ZrAu6Al (P4/mmm)

This crystal was derived from ZrNi6Al (P4/mmm; itself a constructed crystal) by replacing Ni by Au.

The geometry is from r2SCAN (our DFT code, 500 eV cutoff) under symmetry constraints. Single-point runs followed with the hybrid HSE06 (our DFT code). Values from PBEsol (our DFT code) and the machine-learned potential MACE-MPA-0 follow a separate relaxation.

Computing times, on virtual CPUs of a shared AMD EPYC server
Method | k-points | One run
r2SCAN (our DFT code) | 10×10×5 | 71 s on 1 CPU
PBEsol (our DFT code) | 10×10×5 | 39 s on 1 CPU
rMS-RPBEl (VASP) | 10×10×5 | not given
rSCAN (GPAW) | 10×10×5 | not given
HSE06 (our DFT code) | 8×8×4 | 59 s on 6 CPUs
MACE-MPA-0 | n/a | under 1 s on 1 CPU
One run is the wall time to compute the 8-atom cell from scratch, at fixed geometry with those k-points, plus any analysis of its bands, orbitals and charges, which differs between methods.

A machine-learned potential finds that this structure, once disturbed, distorts and gains at least 42 meV per atom. HSE06 tends to make a metal's bands too wide and its moments too large, so a GGA is often nearer to measurement. The density of states is a broadened average over interpolated bands, and can be 20% or more from the value at the Fermi level itself.

The crystal is tetragonal, P4/mmm (No. 123), with a = 4.285 Å, c = 7.740 Å. Its sites are Al 1b (0, 0, 1/2); Au 1c (1/2, 1/2, 0), 1d (1/2, 1/2, 1/2), 4i (0, 1/2, 0.256); Zr 1a (0, 0, 0).

Property | r2SCAN | HSE06 | PBEsol | MACE-MPA-0
Formation energy (eV/atom) | −0.239 | n/a | −0.267 | −0.246
Volume per atom (Å³) | 17.76 | n/a | 17.33 | 18.07
Bulk modulus (GPa) | n/a | n/a | 158 | 128
Density of states at E_F (states/eV per atom) | 0.55 | 0.41 | 0.57 | n/a
Highest phonon at Γ (cm⁻¹) | n/a | n/a | 192 | 175

It has no band gap in r2SCAN, and the states at the Fermi level are mainly Zr d and Au d. It has none in HSE06 either.

At 0 K, PBEsol finds no imaginary vibration at the zone centre, though MACE-MPA-0 finds a vibration that is very soft or unstable.